Relaxed surfaces of Ti2OTe2 (I4/mmm)

Miller indices refer to the conventional cell with roughly a = 4.0 Å, c = 13.4 Å. A slab's termination, or an adsorbate's site, needn't be the most stable one. Unless it was free, the lattice is the bulk crystal's, which may come from another functional.

A (001) slab (8 O, 16 Te and 16 Ti atoms), relaxed in r2SCAN+D4:
40
Lattice="8.1015 0 0 0.0002 8.1015 0 0 0 25.6321" pbc="T T F"
Te 4.054 4.048 7.346
Te 0.003 8.099 7.346
Te 0.003 4.048 7.385
Te 4.054 8.099 7.385
Ti 0.003 1.992 9.357
O 2.028 2.023 9.361
O 6.079 2.023 9.361
Ti 4.054 2.053 9.357
Ti 2.059 4.048 9.357
Ti 6.048 4.048 9.357
Ti 4.054 6.043 9.357
Ti 0.003 6.104 9.357
O 2.028 6.073 9.361
O 6.079 6.073 9.361
Ti 1.998 8.099 9.357
Ti 6.11 8.099 9.357
Te 0.003 4.048 11.329
Te 4.054 8.099 11.329
Te 4.054 4.048 11.366
Te 0.003 8.099 11.366
Te 2.032 2.019 14.303
Te 6.082 2.019 14.266
Te 2.031 6.07 14.266
Te 6.083 6.07 14.303
Ti 6.082 0.025 16.275
Ti 4.088 2.019 16.275
Ti 8.077 2.019 16.275
O 0.006 4.045 16.271
O 4.057 4.045 16.271
Ti 6.082 4.014 16.275
Ti 2.032 4.075 16.275
Ti 0.037 6.07 16.275
Ti 4.026 6.07 16.275
O 0.006 8.095 16.271
Ti 2.032 8.065 16.275
O 4.057 8.095 16.271
Te 2.032 2.019 18.247
Te 6.082 6.07 18.247
Te 6.082 2.019 18.286
Te 2.032 6.07 18.286
